Relaxed structures from a DFT study of interstitial Cu at the Σ5 (001) twist grain boundary in diamond-cubic Si

They can include metastable forms and reference structures, such as a clean host or a free molecule. Learned potentials proposed many of the starting structures, and made any amorphous part.

A periodic cell (CuSi252, charge +1), relaxed in r2SCAN:
253
Lattice="8.6081 8.6081 0 -8.6081 8.6081 0 1.5371 -4.3035 33.903" pbc="T T T"
Si 1.142 3.513 0.172
Si 1.142 12.121 0.171
Si -6.32 10.158 0.413
Si 2.289 10.158 0.414
Si -2.652 10.71 0.682
Si 5.957 10.709 0.686
Si -1.781 5.955 0.906
Si -1.782 14.564 0.904
Si -3.616 7.39 1.299
Si 4.992 7.39 1.301
Si -7.922 8.693 1.298
Si 0.687 8.693 1.297
Si -5.448 5.953 1.689
Si 3.16 5.954 1.69
Si -4.584 10.706 1.915
Si 4.024 10.704 1.92
Si -0.911 1.555 2.185
Si -0.91 10.165 2.178
Si 0.241 3.516 2.423
Si 0.241 12.125 2.42
Si -6.942 7.285 2.915
Si 1.667 7.287 2.915
Si -1.32 5.187 3.042
Si -1.318 13.798 3.04
Si 3.608 4.065 3.051
Si -3.728 8.904 3.131
Si 4.884 8.901 3.136
Si 3.609 12.674 3.051
Si 1.776 3.251 4.246
Si 1.774 11.866 4.244
Si -1.873 9.743 4.268
Si 6.735 9.744 4.277
Si -3.236 4.717 4.356
Si 5.373 4.718 4.352
Si 0.058 6.452 4.374
Si 0.057 15.061 4.376
Si -5.381 8.106 4.451
Si 3.223 8.111 4.454
Si -6.137 9.983 5.622
Si 2.488 9.999 5.622
Si -2.548 2.937 5.684
Si -4.282 6.414 5.685
Si 4.336 6.422 5.682
Si -0.869 8.168 5.668
Si 7.752 8.175 5.674
Si -2.53 11.55 5.675
Si 0.879 4.766 5.773
Si 0.892 13.384 5.775
Si -2.591 7.324 7.035
Si 6.021 7.333 7.032
Si 0.81 9.134 7.024
Si -4.314 10.715 6.975
Si 4.271 10.763 7.016
Si 0.834 0.481 7.059
Si -0.857 3.834 7.067
Si -5.971 5.578 7.093
Si 2.637 5.573 7.075
Si -0.851 12.451 7.071
Si 1.738 7.387 8.349
Si 3.471 3.795 8.398
Si -1.741 5.587 8.376
Si 6.871 5.605 8.376
Si -6.849 7.341 8.387
Si -3.46 9.028 8.402
Si 5.151 9.04 8.388
Si 3.448 12.462 8.433
Si -0.025 2.15 8.477
Si -0.021 10.77 8.493
Si -0.003 6.467 9.71
Si 0.015 15.065 9.711
Si -1.765 1.267 9.81
Si 1.73 2.997 9.814
Si -3.455 4.761 9.762
Si 5.17 4.751 9.765
Cu 2.638 5.619 9.765
Si -5.151 8.176 9.799
Si 3.467 8.196 9.803
Si -1.765 9.876 9.809
Si 1.736 11.626 9.814
Si -2.653 3.029 11.096
Si -0.836 8.134 11.149
Si 7.785 8.131 11.134
Si -2.644 11.633 11.116
Si 0.848 13.38 11.126
Si 2.596 1.276 11.168
Si 0.806 4.757 11.159
Si -4.279 6.458 11.182
Si 4.378 6.487 11.227
Si 2.577 9.894 11.168
Si -0.893 12.448 12.421
Si 0.861 0.437 12.521
Si 4.279 2.187 12.519
Si -0.934 3.816 12.453
Si -6.068 5.67 12.509
Si 2.54 5.676 12.531
Si 0.851 9.051 12.525
Si 4.274 10.802 12.512
Si -2.487 7.226 12.562
Si 6.175 7.245 12.603
Si -3.227 9.102 13.747
Si -0.053 2.148 13.831
Si 3.235 3.884 13.843
Si 5.376 9.116 13.752
Si -0.063 10.77 13.824
Si 3.231 12.502 13.841
Si -6.736 7.471 13.921
Si 1.866 7.489 13.928
Si -1.783 5.37 13.961
Si 6.838 5.35 13.961
Si -3.615 4.546 15.149
Si 4.996 4.549 15.147
Si -4.886 8.312 15.064
Si 3.723 8.315 15.069
Si 1.315 3.427 15.159
Si 1.318 12.03 15.158
Si -1.669 1.323 15.29
Si -1.67 9.932 15.283
Si -0.246 5.097 15.779
Si -0.239 13.7 15.784
Si 0.91 -1.552 16.014
Si 0.908 7.056 16.02
Si -4.029 6.513 16.284
Si 4.579 6.513 16.285
Si -3.163 2.659 16.511
Si 5.444 2.658 16.507
Si -0.688 -0.085 16.904
Si 3.612 1.22 16.897
Si -0.691 8.527 16.902
Si 3.613 9.83 16.902
Si 1.78 2.656 17.294
Si 1.778 11.264 17.295
Si -5.962 6.509 17.516
Si 2.647 6.509 17.518
Si -2.293 7.061 17.787
Si 6.316 7.06 17.788
Si -1.145 5.099 18.03
Si 7.464 5.098 18.03
Si 0.289 1.322 18.522
Si 0.289 9.929 18.523
Si -2.702 3.425 18.648
Si 5.905 3.425 18.645
Si 2.226 4.544 18.654
Si -5.105 8.314 18.73
Si 3.502 8.314 18.733
Si 2.226 13.153 18.654
Si 0.394 5.36 19.848
Si 0.394 13.968 19.849
Si -3.258 7.476 19.88
Si 5.35 7.476 19.88
Si -1.322 2.158 19.976
Si -4.622 3.89 19.962
Si 3.987 3.89 19.961
Si -1.323 10.766 19.976
Si 1.854 0.5 20.056
Si 1.852 9.108 20.058
Si 1.099 -1.378 21.226
Si 1.099 7.229 21.226
Si 2.948 2.191 21.299
Si -3.928 5.669 21.285
Si 4.68 5.669 21.285
Si -2.25 9.055 21.275
Si 6.358 9.055 21.275
Si 2.947 10.799 21.299
Si -0.481 3.833 21.376
Si -0.482 12.441 21.375
Si -0.554 -0.472 22.633
Si -5.723 6.457 22.61
Si 2.885 6.456 22.61
Si -0.554 8.136 22.633
Si 4.638 1.287 22.656
Si 1.261 3.032 22.709
Si -2.232 4.761 22.656
Si 6.376 4.76 22.656
Si 4.638 9.895 22.656
Si 1.26 11.64 22.709
Si 0.354 1.265 23.986
Si -3.113 3.026 24.003
Si 5.495 3.026 24.004
Si -6.523 4.76 24.045
Si 2.086 4.759 24.045
Si -1.393 6.458 24.034
Si 7.215 6.458 24.034
Si -4.859 8.173 23.994
Si 3.75 8.173 23.994
Si 0.354 9.873 23.986
Si -1.375 2.151 25.344
Si -1.375 10.758 25.344
Si 2.051 0.43 25.384
Si -4.811 3.877 25.403
Si 3.798 3.877 25.404
Si 0.34 5.605 25.372
Si 8.948 5.605 25.372
Si -3.133 7.312 25.356
Si 5.475 7.312 25.355
Si 2.051 9.038 25.384
Si 1.193 -1.298 26.731
Si -2.264 0.43 26.7
Si -0.518 3.877 26.72
Si 8.09 3.877 26.72
Si -3.941 5.603 26.748
Si 4.667 5.603 26.748
Si 1.194 7.31 26.731
Si -2.264 9.038 26.7
Si 2.908 2.157 26.76
Si 2.908 10.765 26.759
Si -0.552 -0.452 28.058
Si 4.647 1.281 28.1
Si 1.18 3.042 28.118
Si -2.216 4.742 28.11
Si 6.392 4.743 28.11
Si -5.682 6.457 28.07
Si 2.927 6.457 28.07
Si -0.552 8.156 28.058
Si 4.647 9.889 28.1
Si 1.18 11.65 28.118
Si 3.765 -0.454 29.448
Si 0.273 1.275 29.395
Si -3.104 3.02 29.448
Si 5.504 3.021 29.448
Si 3.766 8.155 29.448
Si 0.273 9.884 29.395
Si -6.521 4.779 29.471
Si 2.088 4.779 29.471
Si -1.352 6.459 29.494
Si 7.256 6.459 29.494
Si 2.014 0.474 30.728
Si 2.015 9.082 30.728
Si -1.414 2.116 30.804
Si 7.194 2.116 30.804
Si -4.824 3.86 30.828
Si 3.784 3.86 30.828
Si -3.146 7.246 30.818
Si 5.462 7.246 30.819
Si 0.435 -2.922 30.878
Si 0.435 5.686 30.877
Si -0.319 3.808 32.046
Si 8.289 3.808 32.046
Si -2.452 0.417 32.142
Si 2.856 2.149 32.127
Si -2.453 9.025 32.142
Si 2.856 10.758 32.127
Si -3.817 5.439 32.223
Si 4.792 5.439 32.224
Si 1.139 -1.053 32.257
Si 1.141 7.555 32.255
Si -1.969 4.602 33.37
Si 6.64 4.602 33.372
Si -0.692 8.371 33.449
Si -0.694 -0.238 33.451
Si 4.236 0.882 33.456
Si 4.236 9.49 33.455
Si 1.245 2.986 33.58
Si 1.245 11.595 33.58

A periodic cell (CuSi252, charge +1), relaxed in r2SCAN:
253
Lattice="8.6081 8.6081 0 -8.6081 8.6081 0 1.5371 -4.3035 33.903" pbc="T T T"
Si 1.142 3.515 0.177
Si 1.142 12.122 0.177
Si -6.318 10.16 0.417
Si 2.289 10.159 0.417
Si -2.649 10.711 0.687
Si 5.959 10.711 0.685
Si -1.782 5.957 0.908
Si -1.781 14.565 0.909
Si -3.615 7.392 1.306
Si 4.993 7.392 1.306
Si -7.921 8.696 1.302
Si 0.686 8.696 1.302
Si -5.449 5.957 1.695
Si 3.159 5.957 1.696
Si -4.582 10.71 1.92
Si 4.026 10.709 1.919
Si -0.911 1.559 2.186
Si -0.911 10.166 2.188
Si 0.241 3.519 2.426
Si 0.241 12.126 2.428
Si -6.941 7.292 2.921
Si 1.667 7.292 2.921
Si -1.318 5.192 3.043
Si -1.319 13.799 3.046
Si 3.608 4.068 3.057
Si -3.726 8.909 3.138
Si 4.884 8.909 3.137
Si 3.608 12.676 3.054
Si 1.774 3.256 4.25
Si -1.875 9.751 4.28
Si 6.735 9.752 4.278
Si 1.776 11.865 4.25
Si -3.236 4.724 4.356
Si 5.372 4.725 4.36
Si 0.054 6.46 4.377
Si 0.056 15.068 4.379
Si -5.383 8.118 4.457
Si 3.226 8.119 4.457
Si -6.13 9.997 5.634
Si 2.481 9.998 5.634
Si -2.546 2.947 5.685
Si -4.282 6.423 5.684
Si 4.328 6.427 5.688
Si -0.861 8.179 5.678
Si 7.749 8.181 5.677
Si -2.545 11.555 5.689
Si 0.889 4.78 5.773
Si 0.892 13.388 5.774
Si -2.594 7.335 7.034
Si 6.018 7.345 7.036
Si -4.339 10.768 7.014
Si 4.273 10.769 7.015
Si 0.831 0.492 7.057
Si -0.855 3.848 7.066
Si -5.971 5.585 7.092
Si 2.634 5.586 7.088
Si 0.831 9.099 7.053
Si -0.851 12.456 7.067
Si 3.444 3.863 8.428
Si -1.741 5.604 8.378
Si 6.874 5.609 8.372
Si -6.85 7.349 8.383
Si 1.76 7.352 8.38
Si -3.466 9.046 8.392
Si 5.148 9.055 8.399
Si 3.446 12.468 8.431
Si -0.025 2.161 8.478
Si -0.016 10.768 8.478
Si 5.155 4.777 9.743
Si 0.011 6.47 9.7
Si 0.013 15.076 9.706
Si -1.761 1.284 9.817
Si 1.72 3.031 9.801
Si -3.453 4.764 9.759
Si -5.151 8.188 9.794
Si 3.461 8.184 9.789
Si -1.767 9.886 9.796
Si 1.733 11.627 9.808
Si 2.564 1.292 11.137
Si -2.64 3.054 11.114
Si 0.851 4.794 11.118
Si -0.823 8.144 11.124
Si 7.772 8.133 11.134
Si 2.592 9.892 11.147
Si -2.634 11.664 11.075
Si 0.843 13.382 11.114
Si -4.302 6.453 11.175
Si 4.336 6.468 11.171
Si 4.227 2.29 12.446
Si -0.89 3.882 12.424
Si -0.897 12.454 12.411
Si 0.849 0.45 12.514
Si -6.079 5.662 12.509
Si 2.541 5.694 12.498
Si -2.514 7.289 12.516
Si 0.865 9.045 12.51
Si 4.277 10.796 12.504
Si 6.125 7.232 12.555
Si 5.374 9.102 13.739
Si -3.308 9.206 13.654
Si -0.072 2.173 13.817
Si 3.222 3.931 13.845
Si -0.057 10.762 13.791
Si 3.212 12.481 13.829
Si 6.833 5.364 13.941
Si -6.742 7.471 13.909
Si 1.867 7.475 13.919
Si -1.8 5.34 14.027
Cu -2.289 7.541 14.998
Si 5.01 4.536 15.14
Si -4.885 8.311 15.05
Si 3.726 8.297 15.063
Si 1.327 3.399 15.156
Si -3.643 4.47 15.169
Si -1.671 9.943 15.249
Si 1.301 12.021 15.151
Si -1.671 1.311 15.275
Si -0.225 5.054 15.82
Si -0.246 13.701 15.77
Si 0.904 -1.551 16.002
Si 0.932 7.02 16.018
Si -4.037 6.443 16.297
Si 4.591 6.498 16.283
Si -3.166 2.606 16.532
Si 5.443 2.642 16.509
Si -0.689 -0.088 16.898
Si 3.623 1.201 16.902
Si -0.674 8.486 16.888
Si 3.603 9.795 16.905
Si 1.786 2.637 17.295
Si 1.781 11.251 17.28
Si -5.98 6.534 17.523
Si 2.665 6.484 17.523
Si -2.276 7.016 17.802
Si 6.32 7.056 17.788
Si 7.469 5.094 18.022
Si -1.132 5.06 18.052
Si 0.293 1.308 18.523
Si 0.287 9.929 18.514
Si 5.913 3.418 18.643
Si 2.238 13.145 18.637
Si -2.701 3.397 18.657
Si 2.235 4.524 18.659
Si -5.097 8.315 18.744
Si 3.5 8.292 18.739
Si 0.404 13.962 19.838
Si 0.407 5.341 19.862
Si -3.257 7.466 19.888
Si 5.356 7.466 19.882
Si -1.313 2.141 19.986
Si -4.621 3.879 19.96
Si 3.996 3.875 19.965
Si -1.321 10.756 19.974
Si 1.855 0.494 20.065
Si 1.846 9.091 20.053
Si 1.104 -1.389 21.228
Si 1.102 7.218 21.233
Si 2.954 2.182 21.306
Si -3.926 5.654 21.289
Si 4.686 5.659 21.286
Si -2.243 9.046 21.279
Si 6.363 9.041 21.282
Si 2.946 10.787 21.295
Si -0.475 3.817 21.386
Si -0.469 12.432 21.369
Si -0.548 -0.483 22.638
Si -5.719 6.447 22.613
Si 2.892 6.447 22.612
Si -0.55 8.125 22.639
Si 4.643 1.275 22.66
Si 1.268 3.021 22.718
Si -2.227 4.749 22.661
Si 6.385 4.751 22.653
Si 4.64 9.885 22.655
Si 1.265 11.63 22.709
Si 0.359 1.254 23.992
Si -3.112 3.016 24.006
Si 5.502 3.018 24.004
Si -6.518 4.749 24.048
Si 2.091 4.752 24.05
Si -1.391 6.448 24.039
Si 7.221 6.447 24.037
Si -4.854 8.163 23.999
Si 3.754 8.165 23.996
Si 0.358 9.865 23.989
Si -1.371 2.142 25.347
Si -1.37 10.751 25.348
Si 2.056 0.422 25.39
Si -4.807 3.87 25.407
Si 3.804 3.87 25.405
Si 0.344 5.598 25.377
Si 8.953 5.597 25.376
Si -3.13 7.304 25.361
Si 5.48 7.304 25.357
Si 2.056 9.031 25.387
Si 1.197 -1.306 26.736
Si -2.26 0.423 26.703
Si -0.515 3.87 26.723
Si 8.094 3.87 26.724
Si 1.196 7.304 26.735
Si -2.261 9.031 26.704
Si 2.913 2.151 26.763
Si -3.939 5.596 26.753
Si 4.671 5.597 26.751
Si 2.911 10.758 26.764
Si -0.548 -0.458 28.062
Si 4.651 1.276 28.104
Si 1.184 3.037 28.12
Si -2.212 4.737 28.114
Si 6.396 4.738 28.114
Si -5.678 6.452 28.075
Si 2.93 6.452 28.073
Si -0.548 8.151 28.062
Si 4.651 9.883 28.103
Si 1.184 11.645 28.122
Si 0.276 1.272 29.398
Si 0.276 9.879 29.399
Si 3.769 -0.457 29.452
Si -3.102 3.016 29.451
Si 5.506 3.017 29.452
Si -6.518 4.775 29.476
Si 2.09 4.775 29.474
Si -1.349 6.455 29.498
Si 7.259 6.455 29.498
Si 3.768 8.151 29.451
Si 2.018 0.472 30.732
Si 2.017 9.079 30.732
Si -1.411 2.114 30.808
Si 7.197 2.114 30.809
Si -4.821 3.857 30.833
Si 3.787 3.858 30.832
Si -3.143 7.244 30.823
Si 5.464 7.243 30.823
Si 0.438 -2.924 30.883
Si 0.438 5.684 30.882
Si -0.318 3.807 32.05
Si -2.452 0.416 32.145
Si 2.857 2.148 32.131
Si 8.29 3.806 32.05
Si -2.452 9.024 32.146
Si 2.857 10.756 32.131
Si -3.815 5.438 32.228
Si 4.792 5.438 32.228
Si 1.143 -1.053 32.26
Si 1.143 7.555 32.26
Si -1.966 4.602 33.376
Si 6.641 4.602 33.375
Si -0.691 -0.236 33.452
Si 4.237 0.883 33.462
Si -0.691 8.372 33.453
Si 4.237 9.491 33.461
Si 1.247 2.987 33.585
Si 1.247 11.595 33.585

A periodic cell (CuSi252, charge +1), relaxed in r2SCAN:
253
Lattice="8.6081 8.6081 0 -8.6081 8.6081 0 1.5371 -4.3035 33.903" pbc="T T T"
Si 1.14 3.516 0.176
Si 1.141 12.123 0.176
Si -6.32 10.161 0.417
Si 2.288 10.161 0.417
Si -2.65 10.712 0.686
Si 5.958 10.711 0.686
Si -1.783 5.958 0.908
Si -1.782 14.566 0.908
Si -3.617 7.392 1.304
Si 4.992 7.392 1.304
Si -7.922 8.696 1.301
Si 0.686 8.695 1.302
Si -5.449 5.956 1.694
Si 3.159 5.956 1.695
Si -4.583 10.708 1.919
Si 4.025 10.708 1.919
Si -0.912 1.558 2.186
Si -0.912 10.166 2.186
Si 0.24 3.518 2.425
Si 0.241 12.125 2.426
Si -6.941 7.291 2.919
Si 1.667 7.291 2.921
Si -1.319 5.191 3.043
Si -1.318 13.798 3.043
Si 3.608 4.066 3.055
Si -3.725 8.907 3.137
Si 4.884 8.907 3.136
Si 3.608 12.675 3.054
Si 1.774 3.253 4.248
Si 1.776 11.862 4.249
Si -1.874 9.748 4.278
Si 6.736 9.748 4.279
Si -3.235 4.72 4.356
Si 5.373 4.721 4.356
Si 0.056 6.456 4.377
Si 0.057 15.066 4.376
Si -5.382 8.114 4.456
Si 3.228 8.115 4.456
Si -6.13 9.994 5.631
Si 2.481 9.995 5.631
Si -2.544 2.943 5.686
Si -4.282 6.419 5.684
Si 4.329 6.421 5.683
Si -0.86 8.175 5.676
Si 7.75 8.175 5.678
Si -2.543 11.552 5.685
Si 0.891 4.776 5.773
Si 0.893 13.387 5.771
Si -2.592 7.331 7.032
Si 6.018 7.333 7.034
Si -4.337 10.765 7.007
Si 4.274 10.764 7.013
Si 0.833 0.486 7.055
Si -0.85 3.84 7.066
Si -5.971 5.581 7.092
Si 2.639 5.581 7.087
Si 0.833 9.096 7.051
Si -0.85 12.455 7.063
Si 3.449 3.856 8.425
Si -1.737 5.598 8.373
Si 6.872 5.601 8.377
Si -6.848 7.345 8.386
Si 1.763 7.348 8.377
Si -3.467 9.044 8.385
Si 5.146 9.044 8.392
Si 3.448 12.463 8.43
Si -0.02 2.152 8.478
Si -0.014 10.769 8.47
Si 0.016 6.463 9.693
Si 0.011 15.072 9.707
Si -1.763 1.267 9.804
Si 1.734 3.015 9.799
Si -3.447 4.755 9.755
Si 5.154 4.764 9.752
Si -5.145 8.185 9.793
Si 3.461 8.181 9.79
Si -1.768 9.896 9.781
Si 1.73 11.628 9.807
Si -2.643 3.03 11.098
Si 0.852 4.777 11.104
Si 7.767 8.128 11.136
Si -0.829 8.151 11.095
Si 2.597 9.896 11.146
Si -2.639 11.651 11.089
Si 0.849 13.386 11.117
Si 2.583 1.285 11.15
Si -4.284 6.45 11.167
Si 4.331 6.462 11.171
Si -0.877 3.829 12.395
Si -0.895 12.456 12.409
Si 0.854 0.438 12.509
Si 4.27 2.212 12.489
Si -6.069 5.674 12.506
Si 2.539 5.665 12.492
Si -2.477 7.272 12.523
Si 0.848 9.064 12.498
Si 4.275 10.804 12.509
Si 6.115 7.23 12.559
Si -3.245 9.125 13.722
Si 5.336 9.091 13.744
Si -0.075 2.146 13.814
Si 3.231 3.897 13.832
Si -0.054 10.782 13.808
Si 3.234 12.506 13.835
Si -1.798 5.306 13.938
Si 6.828 5.362 13.94
Si 1.825 7.445 13.905
Si -6.739 7.478 13.912
Cu -0.677 7.295 14.455
Si 1.315 3.408 15.14
Si 5.004 4.53 15.135
Si -4.887 8.317 15.053
Si 3.676 8.306 15.084
Si -3.632 4.554 15.172
Si 1.318 12.041 15.153
Si -1.694 1.311 15.271
Si -1.659 9.919 15.257
Si -0.236 5.066 15.822
Si -0.25 13.709 15.768
Si 0.907 -1.548 16.005
Si 0.976 7.015 16.129
Si -4.031 6.529 16.286
Si 4.594 6.502 16.27
Si 5.445 2.64 16.508
Si -3.167 2.653 16.512
Si -0.691 -0.077 16.893
Si 3.606 1.217 16.892
Si -0.692 8.507 16.918
Si 3.603 9.833 16.909
Si 1.771 2.657 17.288
Si 1.776 11.275 17.29
Si -5.969 6.515 17.513
Si 2.728 6.481 17.586
Si -2.306 7.06 17.802
Si 6.32 7.067 17.784
Si 7.462 5.1 18.021
Si -1.162 5.099 18.054
Si 0.283 1.324 18.52
Si 0.292 9.946 18.522
Si 5.905 3.425 18.641
Si -2.715 3.416 18.654
Si 2.218 4.521 18.678
Si -5.116 8.316 18.732
Si 2.222 13.16 18.655
Si 3.519 8.336 18.756
Si 0.387 13.972 19.847
Si 0.389 5.362 19.861
Si -3.271 7.481 19.891
Si 5.364 7.478 19.886
Si -1.324 2.159 19.98
Si -4.631 3.892 19.967
Si 3.991 3.878 19.973
Si -1.328 10.765 19.977
Si 1.845 0.503 20.059
Si 1.845 9.108 20.063
Si 1.094 -1.377 21.228
Si 1.095 7.232 21.235
Si 2.945 2.185 21.309
Si -3.935 5.669 21.292
Si 4.679 5.669 21.286
Si -2.254 9.057 21.281
Si 6.362 9.058 21.285
Si 2.941 10.802 21.305
Si -0.486 3.832 21.384
Si -0.483 12.442 21.375
Si -0.553 -0.47 22.642
Si -5.728 6.458 22.615
Si 2.886 6.457 22.613
Si -0.559 8.138 22.64
Si 4.636 1.286 22.666
Si 1.258 3.033 22.716
Si -2.237 4.762 22.662
Si 6.374 4.761 22.659
Si 4.635 9.896 22.659
Si 1.255 11.642 22.714
Si 0.353 1.267 23.994
Si -3.118 3.027 24.008
Si 5.492 3.029 24.009
Si 2.084 4.762 24.05
Si -1.397 6.459 24.04
Si 7.213 6.458 24.038
Si -4.862 8.172 24.001
Si 3.748 8.175 23.998
Si 0.35 9.875 23.992
Si -6.527 4.761 24.05
Si -1.378 2.153 25.349
Si 2.05 0.433 25.391
Si -4.814 3.879 25.408
Si 3.795 3.88 25.409
Si 0.338 5.608 25.377
Si 8.945 5.607 25.379
Si -3.136 7.313 25.362
Si 5.473 7.313 25.36
Si 2.049 9.04 25.388
Si -1.378 10.761 25.35
Si 1.191 -1.297 26.737
Si -2.266 0.431 26.705
Si -0.52 3.879 26.724
Si 8.088 3.879 26.726
Si 1.191 7.312 26.736
Si -2.267 9.04 26.706
Si 2.907 2.159 26.765
Si -3.944 5.604 26.754
Si 4.665 5.606 26.753
Si 2.906 10.766 26.764
Si -0.554 -0.45 28.064
Si 4.645 1.284 28.106
Si 1.177 3.045 28.122
Si -2.218 4.745 28.115
Si 6.39 4.745 28.115
Si -5.684 6.459 28.075
Si 2.924 6.46 28.075
Si -0.554 8.158 28.063
Si 4.645 9.891 28.104
Si 1.178 11.652 28.123
Si 0.271 1.278 29.399
Si 0.271 9.886 29.4
Si 3.764 -0.451 29.452
Si -3.106 3.022 29.452
Si 5.502 3.023 29.453
Si -6.523 4.781 29.476
Si 2.085 4.782 29.475
Si -1.354 6.461 29.499
Si 7.254 6.461 29.499
Si 3.764 8.157 29.452
Si 2.013 0.477 30.732
Si 2.013 9.085 30.732
Si -1.416 2.119 30.809
Si 7.192 2.119 30.809
Si -4.825 3.862 30.833
Si 3.782 3.863 30.833
Si -3.148 7.249 30.823
Si 5.46 7.248 30.823
Si 0.433 -2.919 30.883
Si 0.433 5.689 30.883
Si -0.321 3.81 32.05
Si -2.455 0.42 32.146
Si 2.854 2.152 32.131
Si 8.288 3.81 32.05
Si -2.455 9.028 32.146
Si 2.855 10.76 32.131
Si -3.818 5.442 32.227
Si 4.79 5.441 32.228
Si 1.139 -1.05 32.26
Si 1.139 7.558 32.26
Si -1.97 4.604 33.375
Si 6.638 4.604 33.375
Si -0.694 -0.235 33.453
Si 4.234 0.886 33.461
Si -0.694 8.373 33.453
Si 4.234 9.493 33.46
Si 1.244 2.989 33.585
Si 1.244 11.597 33.585
